Relaxed structures from a DFT study of the gas-phase reaction Ru(C2H5)Cp(CO)2 + Si(NH2)4 → Ru(NHSi(NH2)3)(C2H5)(CO)2 + CpH; second reactant: a molecular model of an amino group, surface modeled: silicon nitride

They can include metastable forms and fragments. Learned potentials proposed many of the starting structures.

A free molecule (4 C, 12 H, 4 N, 2 O, 1 Ru and 1 Si atoms, singlet), relaxed in ωB97X-D3(BJ):
24
pbc="F F F"
Ru -0.001 1.184 0.233
C 0.071 0.454 -1.715
H -0.783 -0.246 -1.757
H 0.992 -0.155 -1.78
C 0.014 1.409 -2.901
H 0.864 2.11 -2.904
H 0.041 0.855 -3.857
H -0.909 2.01 -2.9
C -1.275 2.442 -0.23
O -2.079 3.208 -0.524
C 1.401 2.341 -0.215
O 2.283 3.044 -0.442
N -1.221 -0.072 1.267
H -2.219 -0.04 1.396
Si -0.229 -1.401 1.576
N -0.596 -2.797 0.668
H -0.151 -3.69 0.802
H -1.123 -2.738 -0.187
N 0.102 -1.969 3.162
H -0.459 -2.724 3.528
H 0.333 -1.314 3.894
N 1.257 -0.558 0.976
H 1.942 -0.307 1.678
H 1.744 -1.046 0.233

The products' complex (9 C, 18 H, 4 N, 2 O, 1 Ru and 1 Si atoms, singlet), relaxed in ωB97X-D3(BJ):
35
pbc="F F F"
Ru 0.218 0.688 -0.699
C 0.407 -0.438 -2.447
H 1.191 -1.194 -2.261
H -0.538 -0.995 -2.56
C 0.726 0.284 -3.756
H 0.777 -0.425 -4.602
H -0.039 1.034 -4.012
H 1.695 0.808 -3.715
C 0.324 0.824 2.836
H 1.086 0.268 3.388
C 0.609 1.806 1.771
H 1.605 2.168 1.512
C -0.572 2.31 1.309
H -0.684 3.174 0.653
C -1.708 1.681 2.069
H -2.276 2.451 2.622
C -1.011 0.733 3.003
H -1.536 0.078 3.701
C -1.013 1.754 -1.589
O -1.803 2.378 -2.142
C 1.67 1.763 -1.197
O 2.579 2.407 -1.486
N -0.131 -2.581 2.066
H -0.618 -3.456 2.198
H -0.275 -1.975 2.859
Si -0.157 -1.889 0.488
N -1.188 -0.651 0.049
H -2.107 -0.804 -0.335
H -2.41 1.146 1.411
N -0.114 -3.259 -0.539
H -0.29 -3.167 -1.525
H 0.401 -4.095 -0.313
N 1.345 -0.881 0.32
H 1.795 -0.631 1.192
H 2.044 -1.315 -0.271

A free molecule (4 C, 12 H, 4 N, 2 O, 1 Ru and 1 Si atoms, singlet), relaxed in ωB97X-V:
24
pbc="F F F"
Ru -0.007 1.156 0.245
C 0.077 0.44 -1.703
H -0.78 -0.26 -1.754
H 0.996 -0.173 -1.776
C 0.023 1.398 -2.889
H 0.876 2.098 -2.892
H 0.05 0.845 -3.846
H -0.9 2.002 -2.89
C -1.28 2.431 -0.216
O -2.079 3.204 -0.503
C 1.409 2.302 -0.188
O 2.3 3 -0.401
N -1.239 -0.058 1.29
H -2.236 -0.016 1.431
Si -0.24 -1.383 1.566
N -0.606 -2.77 0.644
H -0.158 -3.664 0.765
H -1.155 -2.711 -0.199
N 0.127 -1.972 3.136
H -0.408 -2.747 3.5
H 0.37 -1.33 3.877
N 1.226 -0.517 0.948
H 1.916 -0.265 1.649
H 1.716 -1.008 0.206
